Relaxed point defects in CuGa2AsO6 (C2/c)

Each is one defect in a periodic cell, named by the atoms that it adds and removes. Nearby atoms may have rearranged, and its site needn't be the most stable one. Unless it was free, the lattice is the bulk crystal's, which may come from another functional.

One Cu vacancy (As6Cu5Ga12O36, charge -1), loosely relaxed in r2SCAN:
59
Lattice="1.6759 -8.6182 5.2648 1.6759 8.6182 5.2648 -11.0615 0 5.388" pbc="T T T"
Ga -0.588 2.512 2.891
O 0.974 2.266 3.873
O -1.99 -1.771 3.998
O -1.89 1.893 4.035
Cu -1.967 0.057 4.078
O -4.832 2.242 4.148
Ga 0.978 -6.107 5.028
Ga -3.234 2.617 5.006
O 1.152 -4.243 5.182
O -3.109 4.444 5.246
O -2.068 -4.441 5.397
Ga -1.882 -2.616 5.606
O -0.3 -2.274 6.485
O -8.766 -2.217 6.518
O 1.025 -6.947 6.592
As 1.034 -3.305 6.592
As -7.441 -3.234 6.64
Cu -3.201 -0.047 6.629
O -3.233 1.788 6.64
O 1.031 6.767 6.589
O -3.183 -1.892 6.664
As -3.228 5.385 6.661
O -6.094 -2.223 6.761
O -1.907 6.405 6.79
Ga -0.251 6.081 7.586
Ga -4.531 -2.605 7.65
O -0.207 4.228 7.841
O -4.346 -4.427 7.883
O -8.588 4.178 7.901
O 0.911 -4.241 8.004
O -7.55 -4.173 8.056
O -3.406 4.426 8.055
Ga -7.433 -6 8.301
Ga -3.167 2.61 8.271
O -1.591 2.233 9.136
O -5.84 -6.383 9.164
As -0.25 3.26 9.232
O -8.775 -6.723 9.276
As -4.501 -5.371 9.29
O -4.503 -1.785 9.285
Cu -4.498 0.045 9.285
O -4.496 1.883 9.285
O 1.099 2.264 9.299
As -8.736 3.26 9.33
O -8.681 6.848 9.309
O -7.397 2.232 9.43
Ga -5.824 2.61 10.299
O -5.584 4.427 10.51
O -4.66 -4.428 10.696
O -8.783 4.228 10.721
Ga -4.468 -2.605 10.92
Ga -8.745 6.08 10.985
O -2.902 -2.227 11.805
O -5.814 -1.888 11.906
Cu -5.792 -0.045 11.944
O -5.756 1.79 11.931
O -8.693 -2.276 12.088
Ga -7.111 -2.615 12.966
Cu -7.027 0.058 14.494

One Ga vacancy (As6Cu6Ga11O36, charge -3), loosely relaxed in r2SCAN:
59
Lattice="1.6759 -8.6182 5.2648 1.6759 8.6182 5.2648 -11.0615 0 5.388" pbc="T T T"
Cu -0.552 -0.25 1.327
O -0.525 1.504 1.462
O 1.153 2.278 3.833
O -1.984 -1.848 3.914
Cu -2.011 0.017 3.957
O -2.049 1.788 4.039
O -5.063 2.179 4.262
Ga -3.345 2.436 5.002
Ga 0.951 -6.167 5.276
O 0.862 -4.303 5.31
O -3.347 4.313 5.273
O -2.267 -4.41 5.351
Ga -1.854 -2.611 5.574
O -8.661 -2.101 6.237
O -0.283 -2.157 6.419
As 1.163 -3.072 6.451
As -7.412 -3.153 6.638
O 1.139 6.506 6.571
O -3.159 -1.92 6.675
Cu -3.274 -0.076 6.658
O -3.514 1.742 6.735
As -3.266 5.267 6.662
O -1.862 6.211 6.659
O -6.108 -2.131 6.976
Ga -0.257 5.912 7.564
Ga -4.483 -2.561 7.749
O -8.336 4.289 7.802
O -4.36 -4.389 7.936
O 0.006 4.105 7.876
O -7.79 -4.065 8.027
O 1.711 -3.437 7.996
O -3.287 4.377 8.115
Ga -7.647 -5.901 8.283
Ga -3.191 2.539 8.333
O -1.542 2.146 9.039
O -6.007 -6.285 9.056
O -7.101 2.336 9.102
As -8.594 3.222 9.132
O -8.884 -6.655 9.341
As -4.635 -5.346 9.321
As -0.239 3.192 9.292
O -4.401 -1.783 9.406
Cu -4.41 0.047 9.494
O -4.317 1.877 9.595
O 1.031 2.15 9.571
Ga -5.807 2.681 10.315
O -8.327 4.2 10.57
O -5.263 4.437 10.639
O -4.863 -4.384 10.701
Ga -8.639 5.991 10.764
Ga -4.556 -2.596 11.061
O -8.51 -2.181 11.343
O -2.93 -2.317 11.937
O -6.056 1.855 11.933
O -5.856 -1.818 12.036
Cu -5.953 0.013 11.984
Ga -7.399 -2.646 12.851
O -7.268 -1.725 14.466
Cu -7.216 0.109 14.548

One Ga vacancy (As6Cu6Ga11O36, charge -2, atomic moments summing to 1 μB), loosely relaxed in r2SCAN:
59
Lattice="1.6759 -8.6182 5.2648 1.6759 8.6182 5.2648 -11.0615 0 5.388" pbc="T T T"
Cu -0.628 -0.196 1.386
O -0.62 1.541 1.481
O 1.127 2.267 3.631
Cu -1.906 0.026 3.827
O -1.9 -1.831 3.903
O -2.028 1.77 4.026
O -5.025 2.181 4.237
Ga -3.325 2.449 4.99
Ga 0.945 -6.117 5.275
O -2.273 -4.403 5.322
O 0.886 -4.268 5.298
O -3.29 4.308 5.27
Ga -1.842 -2.619 5.573
O -8.713 -2.141 6.258
O -0.285 -2.151 6.434
As 1.178 -3.042 6.454
O -3.183 -1.923 6.638
O 1.106 6.57 6.564
As -7.441 -3.167 6.655
Cu -3.272 -0.089 6.677
O -3.446 1.725 6.714
As -3.257 5.264 6.663
O -1.856 6.215 6.694
O -6.136 -2.14 6.978
Ga -0.249 5.879 7.567
Ga -4.503 -2.572 7.735
O -4.366 -4.397 7.931
O 0.032 4.084 7.864
O -8.266 4.343 7.852
O 1.743 -3.447 7.983
O -7.809 -4.074 8.052
O -3.288 4.364 8.108
Ga -7.624 -5.897 8.319
Ga -3.192 2.532 8.329
O -1.538 2.132 9.028
O -5.987 -6.294 9.085
As -8.628 3.219 9.109
O -7.149 2.316 9.163
As -4.612 -5.351 9.322
As -0.24 3.178 9.281
O -8.843 -6.668 9.415
O -4.413 -1.79 9.394
Cu -4.427 0.036 9.473
O -4.345 1.864 9.567
O 1.039 2.149 9.582
Ga -5.822 2.666 10.331
O -8.504 4.152 10.598
O -5.309 4.426 10.648
O -4.816 -4.397 10.71
Ga -8.68 5.953 10.77
Ga -4.551 -2.601 11.058
O -8.506 -2.129 11.364
O -2.916 -2.32 11.913
O -5.842 -1.803 12.039
Cu -5.937 0.019 11.997
O -6.043 1.852 11.969
Ga -7.387 -2.63 12.859
O -7.28 -1.707 14.492
Cu -7.205 0.109 14.586

One interstitial O atom (As6Cu6Ga12O37, charge -2), loosely relaxed in r2SCAN:
61
Lattice="1.6759 -8.6182 5.2648 1.6759 8.6182 5.2648 -11.0615 0 5.388" pbc="T T T"
Cu -0.796 -0.09 1.379
Ga -0.667 2.628 2.905
O -0.925 -3.746 3.839
O 0.935 2.325 3.805
Cu -2.221 0.126 3.904
O -2.04 1.965 3.899
O -2.452 -1.66 3.953
O -4.97 2.285 4.295
Ga 0.884 -5.952 4.936
Ga -3.299 2.661 5.034
O -3.228 4.499 5.12
O 1.579 -4.277 5.353
Ga -1.881 -2.694 5.405
O -2.577 -4.422 5.58
O -0.253 -2.254 6.259
O 1.024 -6.866 6.56
As -7.457 -3.178 6.629
As 1.067 -3.227 6.584
O -8.801 -2.152 6.579
O -3.072 1.823 6.635
As -3.307 5.431 6.559
O -6.066 -2.23 6.68
O -3.024 -1.859 6.718
Cu -3.062 -0.018 6.67
O -1.906 6.335 6.707
O 0.894 6.673 6.673
Ga -4.452 -2.546 7.583
O -1.103 3.973 7.809
O -3.799 4.431 7.844
Ga -0.378 5.798 7.776
O -4.431 -4.37 7.939
O 0.786 -4.161 7.985
O -7.596 -4.114 8.042
O -8.597 4.287 7.974
Ga -2.953 2.772 8.238
Ga -7.494 -5.944 8.274
O -4.477 2.006 9.14
O -8.887 -6.666 9.207
O -5.948 -6.294 9.223
O -4.65 -1.676 9.205
Cu -4.507 0.166 9.158
As -4.596 -5.285 9.354
O -1.656 2.172 9.392
As -8.775 3.319 9.36
As -0.386 3.407 9.37
O -8.704 6.907 9.418
O -7.446 2.291 9.484
O 0.924 2.276 9.53
Ga -5.765 2.668 10.208
O -5.76 4.503 10.477
O -4.798 -4.29 10.719
O -8.939 4.251 10.774
Ga -4.515 -2.465 10.852
Ga -8.774 6.082 11.068
O -2.884 -2.06 11.59
Cu -5.795 0.052 11.922
O -5.749 1.883 11.884
O -5.82 -1.787 11.952
O -8.737 -2.134 12.273
Ga -7.103 -2.506 13.031
Cu -7.12 0.119 14.594

One interstitial Cu atom (As6Cu7Ga12O36, charge +1), loosely relaxed in r2SCAN:
61
Lattice="1.6759 -8.6182 5.2648 1.6759 8.6182 5.2648 -11.0615 0 5.388" pbc="T T T"
Cu -0.771 -0.005 1.221
Ga -0.55 2.586 2.999
O -1.738 -1.749 3.955
O -4.692 2.357 3.974
Cu -1.785 0.084 4.088
O -1.748 1.926 4.22
Ga 1.066 -5.903 5.021
Ga -3.222 2.62 5.044
O -2.104 -4.448 5.207
O 1.26 -4.096 5.363
O -3.137 4.46 5.391
Ga -1.917 -2.641 5.558
O -3.348 -1.883 6.422
O 0.873 6.766 6.362
Cu -3.325 -0.048 6.518
O 0.821 -6.791 6.616
O -0.491 -2.368 6.683
O -8.895 -2.268 6.663
O -3.427 1.778 6.668
As -7.485 -3.164 6.809
As 0.966 -3.208 6.783
As -3.25 5.266 6.864
O -6.198 -2.106 7.03
O 2.175 -2.043 6.98
O -4.859 5.937 7.033
O -2.099 6.479 7.003
Ga -0.334 6.119 7.572
Ga -4.492 -2.515 7.691
O -0.197 4.281 7.664
O -4.344 -4.345 7.773
O -8.629 4.344 7.76
O -7.59 -4.231 8.105
O 0.933 -4.198 8.165
Ga -7.397 -6.063 8.304
Ga -3.043 2.423 8.339
O -3.236 4.285 8.257
O -5.679 -6.485 8.848
O -1.319 2.083 8.877
Cu -5.32 5.377 8.857
O -9.887 2.202 8.968
As -0.142 3.286 9.047
As -4.443 -5.372 9.121
O -7.173 2.504 9.14
O 1.342 2.496 9.106
As -8.65 3.334 9.124
O -8.486 6.905 9.315
O -4.177 -1.81 9.374
Cu -4.308 0.026 9.512
O -8.551 -6.666 9.576
O -4.282 1.876 9.573
Ga -5.768 2.661 10.305
O -4.753 -4.502 10.557
O -8.82 4.208 10.577
O -5.556 4.561 10.568
Ga -4.543 -2.714 10.934
Ga -8.742 6.024 10.909
O -5.925 -1.84 11.739
Cu -5.908 0.006 11.787
O -6.058 1.839 11.91
Ga -7.182 -2.443 12.936
Cu -6.902 0.115 14.731

One interstitial Ga atom (As6Cu6Ga13O36, charge +1), relaxed in r2SCAN:
61
Lattice="1.6759 -8.6182 5.2648 1.6759 8.6182 5.2648 -11.0615 0 5.388" pbc="T T T"
Cu -0.802 -0.071 1.202
Ga -0.618 2.533 2.975
O 1.082 2.108 3.581
O -1.77 -1.775 3.93
O -4.742 2.266 4.034
Cu -1.838 0.052 4.075
O -1.817 1.892 4.196
Ga 1.012 -5.983 5
Ga -3.251 2.599 5.073
O -2.008 -4.456 5.253
O 1.286 -4.179 5.321
O -3.214 4.434 5.372
Ga -1.893 -2.637 5.552
O 0.858 6.705 6.337
O -3.32 -1.913 6.446
O 0.768 -6.861 6.596
O -0.401 -2.33 6.589
Cu -3.305 -0.075 6.565
As 0.992 -3.265 6.726
O -3.393 1.753 6.697
As -7.52 -3.29 6.811
O -8.96 -2.411 6.779
As -3.322 5.307 6.821
O -4.799 6.185 6.764
O -6.24 -2.195 6.906
O -2.09 6.446 6.957
Ga -4.562 -2.595 7.592
Ga -0.36 6.072 7.554
O -0.223 4.237 7.689
O -4.299 -4.417 7.753
O -8.604 4.191 7.798
O 0.894 -4.248 8.108
O -7.493 -4.261 8.204
O -3.386 4.339 8.21
Ga -7.43 -6.094 8.33
Ga -3.129 2.503 8.351
Ga -5.838 7.659 8.477
O -5.695 -6.561 8.824
O -1.434 2.14 8.985
As -4.461 -5.431 9.104
O 1.276 2.404 9.104
As -0.177 3.263 9.083
As -8.714 3.198 9.178
O -4.383 -1.827 9.266
O -7.296 2.291 9.278
O -8.407 6.794 9.337
Cu -4.414 0.006 9.405
O -4.364 1.844 9.537
O -8.594 -6.762 9.566
Ga -5.824 2.612 10.333
O -4.828 -4.536 10.514
O -8.964 4.123 10.587
O -5.699 4.433 10.632
Ga -4.535 -2.751 10.831
Ga -8.743 5.919 10.949
O -5.803 -1.92 11.903
Cu -5.872 -0.069 11.872
O -6.057 1.75 11.951
O -8.802 -2.158 12.333
Ga -7.149 -2.613 12.973
Cu -6.892 0.013 14.741

One interstitial As atom (As7Cu6Ga12O36, charge +3), loosely relaxed in r2SCAN:
61
Lattice="1.6759 -8.6182 5.2648 1.6759 8.6182 5.2648 -11.0615 0 5.388" pbc="T T T"
Cu -0.665 -0.027 1.371
Ga -0.577 2.625 2.996
Cu -1.926 0.027 3.883
O 0.983 2.238 3.855
O -2.215 -1.849 4.026
O -1.908 1.842 4.008
O -4.779 2.201 4.097
As -3.941 -1.263 4.623
Ga 1.02 -5.968 4.994
Ga -3.244 2.608 5.012
O -2.259 -4.544 5.268
O 0.885 -4.13 5.274
O -2.978 4.405 5.294
Ga -1.745 -2.887 5.67
O -3.373 -1.946 6.32
O 1.017 -6.823 6.623
As -7.474 -3.214 6.582
O -8.824 -2.218 6.592
O -6.089 -2.206 6.584
O -0.409 -2.225 6.643
O -3.326 1.744 6.646
O 1.024 6.752 6.627
As 1.003 -3.216 6.712
Cu -3.338 -0.066 6.693
As -3.281 5.351 6.671
O -1.983 6.432 6.9
Ga -0.327 5.899 7.45
Ga -4.705 -2.705 7.658
O -4.181 -4.431 7.801
O 0.013 4.16 7.808
O -8.741 4.242 7.873
O -7.361 -4.118 8.024
O 0.874 -4.168 8.104
O -3.355 4.419 8.096
Ga -7.402 -5.963 8.255
Ga -3.204 2.593 8.291
O -5.757 -6.444 8.944
O -1.534 2.109 8.91
As -0.222 3.122 9.141
As -4.452 -5.42 9.182
O -4.455 -1.79 9.202
Cu -4.488 0.034 9.273
O -7.391 2.294 9.286
As -8.753 3.281 9.279
O -8.73 6.922 9.319
O -8.67 -6.636 9.388
O -4.476 1.858 9.357
O 1.14 2.182 9.366
Ga -5.884 2.616 10.267
O -5.713 4.45 10.454
O -4.679 -4.454 10.564
O -8.848 4.229 10.694
Ga -4.526 -2.646 10.863
Ga -8.7 6.044 10.927
O -2.957 -2.292 11.773
O -5.848 -1.865 11.844
Cu -5.864 -0.027 11.882
O -5.932 1.8 11.907
O -8.756 -2.172 12.126
Ga -7.133 -2.549 12.956
Cu -7.016 0.135 14.6

One interstitial As atom (As7Cu6Ga12O36, charge +2, atomic moments summing to 0.8 μB), loosely relaxed in r2SCAN:
61
Lattice="1.6759 -8.6182 5.2648 1.6759 8.6182 5.2648 -11.0615 0 5.388" pbc="T T T"
Cu -0.693 -0.033 1.368
Ga -0.578 2.605 3.013
O 1.03 2.229 3.794
O -2.19 -1.877 4.021
Cu -1.983 0.025 3.959
O -1.868 1.854 4.085
O -4.765 2.235 4.075
As -4.042 -1.333 4.56
Ga 1.021 -5.988 5.012
Ga -3.24 2.621 5.028
O -2.236 -4.575 5.244
O 0.911 -4.145 5.286
O -2.984 4.428 5.304
Ga -1.797 -2.885 5.644
O -3.375 -1.967 6.314
O 0.94 -6.824 6.643
As -7.462 -3.219 6.605
O -8.82 -2.23 6.588
O -6.097 -2.187 6.628
Cu -3.354 -0.065 6.589
O -3.369 1.757 6.647
O 1.024 6.741 6.621
As 0.979 -3.229 6.726
O -0.446 -2.27 6.653
As -3.285 5.338 6.704
O -2 6.433 6.928
Ga -0.328 5.932 7.492
Ga -4.647 -2.661 7.643
O -4.165 -4.407 7.782
O -0.009 4.166 7.773
O -8.739 4.274 7.841
O -7.368 -4.128 8.045
O 0.873 -4.18 8.123
O -3.34 4.381 8.108
Ga -7.407 -5.981 8.267
Ga -3.184 2.553 8.297
O -5.727 -6.436 8.888
O -1.489 2.078 8.861
As -0.201 3.121 9.105
As -4.44 -5.397 9.153
O -4.402 -1.793 9.213
O -7.343 2.342 9.231
As -8.729 3.298 9.236
Cu -4.457 0.034 9.312
O 1.182 2.205 9.296
O -8.733 6.927 9.318
O -4.427 1.863 9.425
O -8.614 -6.622 9.472
Ga -5.865 2.616 10.28
O -4.693 -4.447 10.539
O -5.67 4.452 10.472
O -8.844 4.226 10.663
Ga -4.527 -2.638 10.866
Ga -8.704 6.045 10.923
O -2.987 -2.334 11.849
O -5.881 -1.86 11.804
Cu -5.915 -0.015 11.859
O -6.03 1.819 11.919
O -8.798 -2.158 12.15
Ga -7.152 -2.509 12.943
Cu -6.996 0.145 14.642

O in place of one Cu atom (As6Cu5Ga12O37, charge -1), loosely relaxed in r2SCAN:
60
Lattice="1.6759 -8.6182 5.2648 1.6759 8.6182 5.2648 -11.0615 0 5.388" pbc="T T T"
O 0.032 -2.583 2.294
Ga -0.652 2.575 2.801
O -2.046 1.891 3.803
Cu -2.105 0.059 3.945
O 0.815 2.393 3.94
O -2.19 -1.769 4.001
O -4.965 2.192 4.352
Ga 0.941 -6.063 4.938
O 1.146 -4.203 5.033
Ga -3.254 2.571 4.975
O -3.084 4.405 5.114
O -2.017 -4.376 5.5
Ga -1.843 -2.538 5.627
O -8.604 -2.074 6.27
O -0.173 -2.133 6.288
As 1.083 -3.257 6.443
O 1.175 -6.873 6.504
As -7.378 -3.206 6.481
As -3.151 5.383 6.506
O -5.941 -2.324 6.575
O -3.015 1.809 6.635
O -1.737 6.287 6.617
O 1.006 7.106 6.609
Cu -3.077 -0.027 6.72
O -3.062 -1.87 6.82
Ga -4.491 -2.611 7.68
Ga -0.217 5.98 7.672
O 0.849 -4.178 7.852
O -7.594 -4.108 7.909
O -0.438 4.129 7.929
O -3.474 4.469 7.906
O -4.299 -4.422 7.998
O -8.56 4.2 7.997
Ga -7.474 -5.928 8.235
Ga -3.204 2.67 8.245
O -8.897 -6.676 9.089
O -4.664 1.917 9.067
Cu -4.62 0.082 9.172
O -5.971 -6.236 9.279
O -4.682 -1.749 9.289
As -4.556 -5.33 9.414
O 0.943 2.212 9.428
O -1.809 2.339 9.419
As -8.844 3.313 9.425
As -0.38 3.253 9.378
O -8.871 6.894 9.359
O -7.581 2.203 9.63
Ga -5.89 2.589 10.241
O -5.63 4.414 10.37
O -4.661 -4.343 10.793
O -8.908 4.322 10.784
Ga -4.434 -2.515 10.944
Ga -8.686 6.153 11.062
O -2.741 -2.128 11.572
O -5.618 1.823 11.889
O -8.571 -2.329 11.955
Cu -5.704 -0.01 12.013
O -5.678 -1.852 12.098
Ga -7.085 -2.596 13.019
Cu -7.145 0.101 14.435

O in place of one Cu atom (As6Cu5Ga12O37, charge -3), loosely relaxed in r2SCAN:
60
Lattice="1.6759 -8.6182 5.2648 1.6759 8.6182 5.2648 -11.0615 0 5.388" pbc="T T T"
O -0.005 -3.105 2.473
Ga -0.666 2.679 2.849
O -2.091 -1.638 3.801
O 0.944 2.372 3.768
Cu -2.049 0.167 3.941
O -1.939 2.007 4.01
O -4.882 2.237 4.369
Ga 0.993 -5.923 4.968
Ga -3.219 2.672 5.11
O -1.859 -4.312 5.286
O 1.507 -4.141 5.3
O -3.223 4.494 5.32
Ga -1.795 -2.466 5.376
O 0.414 6.65 5.717
O -0.202 -2.107 6.237
O 0.856 -6.766 6.541
O -8.711 -2.194 6.534
As -7.41 -3.215 6.639
As 1.071 -3.153 6.606
O -3.077 -1.881 6.601
Cu -3.073 -0.037 6.646
O -6.003 -2.259 6.749
O -3.051 1.798 6.723
As -3.344 5.403 6.774
O -2.079 6.433 7.012
Ga -0.09 6.046 7.376
Ga -4.414 -2.613 7.604
O -0.788 4.182 7.762
O -8.725 4.317 7.842
O -4.105 -4.422 7.898
O 0.674 -4.103 7.961
O -7.417 -4.182 8.055
O -3.713 4.331 8.058
Ga -7.477 -6.014 8.23
Ga -3.073 2.63 8.373
O -5.766 -6.43 8.876
O -7.355 2.308 9.134
O 1.196 2.476 9.087
As -0.251 3.351 9.134
As -4.504 -5.379 9.247
As -8.726 3.335 9.235
O -4.462 -1.802 9.257
Cu -4.466 0.031 9.299
O -8.698 -6.705 9.378
O -4.448 1.863 9.35
O -1.557 2.25 9.368
O -8.413 6.855 9.528
Ga -5.878 2.646 10.203
O -5.484 4.412 10.535
O -4.922 -4.417 10.582
O -8.564 4.169 10.682
Ga -4.6 -2.616 10.905
Ga -8.938 5.98 11.366
O -5.958 -1.855 11.845
O -6.031 1.816 11.846
O -3.075 -2.27 11.864
Cu -5.96 -0.019 11.856
O -8.76 -2.068 12.379
Ga -7.124 -2.439 13.175
Cu -6.914 0.051 14.698

O in place of one Cu atom (As6Cu5Ga12O37, charge -2, atomic moments summing to 0.9 μB), loosely relaxed in r2SCAN:
60
Lattice="1.6759 -8.6182 5.2648 1.6759 8.6182 5.2648 -11.0615 0 5.388" pbc="T T T"
O 0.01 -2.868 2.304
Ga -0.678 2.64 2.852
O 0.944 2.347 3.753
O -2.102 -1.67 3.864
Cu -2.043 0.144 3.994
O -1.926 1.98 4.039
O -4.876 2.224 4.351
Ga 0.994 -5.949 4.984
Ga -3.226 2.651 5.111
O -1.889 -4.335 5.337
O 1.431 -4.139 5.266
O -3.202 4.473 5.337
Ga -1.834 -2.491 5.458
O 0.509 6.701 5.871
O -0.23 -2.123 6.283
O -8.656 -2.172 6.427
O 0.828 -6.804 6.544
As -7.38 -3.224 6.599
As 1.052 -3.171 6.611
O -3.093 -1.87 6.648
O -5.989 -2.265 6.734
Cu -3.086 -0.03 6.679
O -3.062 1.802 6.734
As -3.339 5.387 6.779
O -2.06 6.429 6.967
Ga -0.199 6.068 7.465
Ga -4.427 -2.621 7.63
O -0.688 4.221 7.805
O -8.721 4.288 7.815
O -4.121 -4.428 7.903
O -7.489 -4.163 8.025
O 0.71 -4.131 7.974
O -3.651 4.352 8.102
Ga -7.472 -5.995 8.233
Ga -3.102 2.613 8.384
O -5.779 -6.422 8.891
O 1.205 2.516 9.083
O -7.367 2.304 9.167
As -8.737 3.316 9.212
As -0.265 3.34 9.183
As -4.502 -5.385 9.258
O -4.46 -1.805 9.273
Cu -4.473 0.024 9.314
O -1.558 2.238 9.341
O -8.694 -6.689 9.382
O -4.458 1.853 9.364
O -8.465 6.872 9.447
Ga -5.882 2.625 10.22
O -5.477 4.399 10.5
O -4.903 -4.426 10.604
O -8.629 4.198 10.64
Ga -4.572 -2.626 10.911
Ga -8.796 6.036 11.171
O -5.938 -1.853 11.83
O -3.057 -2.276 11.882
Cu -5.955 -0.016 11.858
O -6.048 1.816 11.864
O -8.769 -2.084 12.349
Ga -7.123 -2.479 13.092
Cu -6.918 0.078 14.641

O in place of one Ga atom (As6Cu6Ga11O37, charge -1), loosely relaxed in r2SCAN:
60
Lattice="1.6759 -8.6182 5.2648 1.6759 8.6182 5.2648 -11.0615 0 5.388" pbc="T T T"
Cu -0.823 -0.119 1.454
O -1.344 2.485 2.8
O -1.946 1.75 3.899
O -1.675 -1.911 4.035
Cu -1.727 -0.08 3.976
O -4.83 2.299 4.015
Ga -3.284 2.625 4.947
Ga 0.905 -6.01 5.286
O -2.217 -4.505 5.33
O -2.992 4.41 5.264
O 0.923 -4.21 5.461
Ga -1.842 -2.721 5.689
O -8.878 -2.341 6.411
O -3.296 -1.937 6.52
Cu -3.214 -0.099 6.494
O 1.029 6.656 6.526
O -3.224 1.732 6.552
As 1.144 -3.034 6.699
As -3.217 5.301 6.709
O 0.223 -6.991 6.798
As -7.514 -3.239 6.788
O -0.413 -2.323 6.789
O -1.9 6.329 6.943
O -6.278 -2.121 7.085
Ga -0.222 5.931 7.636
Ga -4.582 -2.526 7.693
O -4.44 -4.367 7.839
O -0.069 4.107 7.812
O -8.107 4.472 7.84
O 1.833 -3.544 8.14
O -3.369 4.282 8.057
O -7.782 -4.161 8.203
Ga -3.151 2.464 8.265
Ga -7.563 -5.983 8.449
O -9.741 2.208 8.402
As -8.604 3.243 8.937
O -1.485 2.073 8.973
O -5.863 -6.356 9.116
As -4.534 -5.33 9.233
O -7.149 2.373 9.249
As -0.224 3.164 9.218
O -8.889 6.953 9.261
O -4.35 -1.794 9.355
O 1.165 2.232 9.402
Cu -4.396 0.032 9.453
O -4.34 1.864 9.505
O -8.711 -6.658 9.74
Ga -5.78 2.647 10.388
O -8.883 4.089 10.448
O -4.594 -4.431 10.667
O -5.334 4.405 10.761
Ga -8.792 5.888 10.756
Ga -4.533 -2.606 11.016
O -8.657 -1.982 11.59
O -2.901 -2.335 11.875
O -5.873 -1.789 11.904
Cu -5.908 0.029 11.954
O -6.022 1.854 12.055
Ga -7.333 -2.546 12.881
Cu -7.152 0.132 14.785

O in place of one As atom (As5Cu6Ga12O37, charge -1), loosely relaxed in r2SCAN:
60
Lattice="1.6759 -8.6182 5.2648 1.6759 8.6182 5.2648 -11.0615 0 5.388" pbc="T T T"
Cu -0.651 0.136 1.32
Ga -0.322 2.945 2.897
O 1.175 2.194 3.736
Cu -1.594 0.146 3.943
O -1.687 2.034 3.925
O -1.736 -1.701 3.982
O -4.79 2.164 4.092
Ga -3.155 2.543 4.913
Ga 0.697 -5.682 4.988
O -2.577 -4.31 5.089
O 0.124 -3.965 5.115
O -3.054 4.375 5.241
Ga -1.356 -2.851 5.469
O -0.058 -1.42 6.263
O -8.647 -2.318 6.351
O 1.076 -2.158 6.522
O -3.241 1.561 6.487
O 1.021 -6.62 6.58
As -7.324 -3.335 6.641
Cu -2.935 -0.27 6.573
O 1.028 6.866 6.588
O -2.764 -2.111 6.701
As -3.348 5.288 6.655
O -5.954 -2.35 6.781
O -2.031 6.312 6.948
O 2.14 -1.39 6.952
Ga -4.281 -2.725 7.575
Ga -0.294 6.046 7.631
O -0.124 4.199 7.716
O -4.374 -4.557 7.853
O 1.92 -3.952 8.007
O -3.621 4.231 7.956
O -7.606 -4.248 8.057
Ga -3.291 2.428 8.124
O -8.108 4.316 8.216
Ga -7.514 -6.081 8.38
O -1.641 2.14 8.828
As -0.401 3.253 9.124
O -5.872 -6.459 9.189
As -4.495 -5.478 9.273
O -4.517 -1.976 9.277
Cu -4.51 -0.157 9.275
O -4.514 1.676 9.271
O -8.935 6.918 9.319
O -8.984 -6.586 9.364
O 0.874 2.18 9.422
As -8.613 3.261 9.439
O -7.382 2.145 9.755
Ga -5.719 2.424 10.436
O -5.38 4.224 10.605
O -4.618 -4.563 10.698
O -8.912 4.204 10.846
Ga -8.71 6.047 10.935
Ga -4.717 -2.731 10.977
O -3.045 -2.35 11.766
O -6.23 -2.115 11.856
Cu -6.07 -0.274 11.98
O -5.76 1.554 12.071
Ga -7.642 -2.837 13.088
Cu -7.402 0.145 14.622

O in place of one As atom (As5Cu6Ga12O37, charge -3), loosely relaxed in r2SCAN:
60
Lattice="1.6759 -8.6182 5.2648 1.6759 8.6182 5.2648 -11.0615 0 5.388" pbc="T T T"
Cu -0.679 0.13 1.329
Ga -0.351 2.781 2.964
O 0.578 4.362 3.272
O -1.78 2.006 3.945
Cu -1.694 0.114 4.024
O -1.651 -1.748 4.092
O -4.802 2.313 4.142
O -0.261 -4.335 4.451
Ga 0.675 -5.895 4.851
Ga -3.155 2.632 4.985
O -2.607 -4.364 5.297
O -2.966 4.464 5.267
Ga -1.465 -2.896 5.61
O 1.201 -3.101 6.137
O -8.717 -2.217 6.341
O 0.991 -6.592 6.556
As -7.381 -3.217 6.623
Cu -2.987 -0.126 6.595
O -3.208 1.717 6.576
O 1.024 6.851 6.621
O -2.861 -1.967 6.714
As -3.26 5.388 6.679
O -0.047 -2.791 6.847
O -6.029 -2.209 6.809
O -1.951 6.405 7.013
Ga -4.349 -2.56 7.597
Ga -0.222 6.012 7.729
O -0.364 4.175 7.764
O -4.385 -4.399 7.877
O -7.642 -4.135 8.044
O -3.652 4.35 7.958
O -8.069 4.329 8.054
Ga -3.177 2.574 8.241
Ga -7.49 -5.973 8.306
O -1.607 2.241 9.03
O -9.875 1.974 9.056
O -5.865 -6.312 9.182
O -4.556 1.86 9.239
O -8.894 -6.588 9.317
As -4.497 -5.317 9.294
O -4.518 -1.803 9.288
Cu -4.54 0.027 9.275
As -0.228 3.3 9.285
As -8.842 3.361 9.272
O -8.97 6.92 9.276
O 0.802 1.893 9.467
O -7.487 2.296 9.609
Ga -5.867 2.603 10.3
O -5.386 4.377 10.58
O -4.622 -4.392 10.707
O -8.841 4.219 10.801
Ga -8.777 6.056 10.893
Ga -4.62 -2.549 10.992
O -2.915 -2.206 11.711
O -8.866 -2.127 11.872
O -6.044 -1.923 11.939
Cu -5.947 -0.086 11.977
O -5.757 1.758 11.967
Ga -7.525 -2.807 13.002
Cu -7.276 0.148 14.557
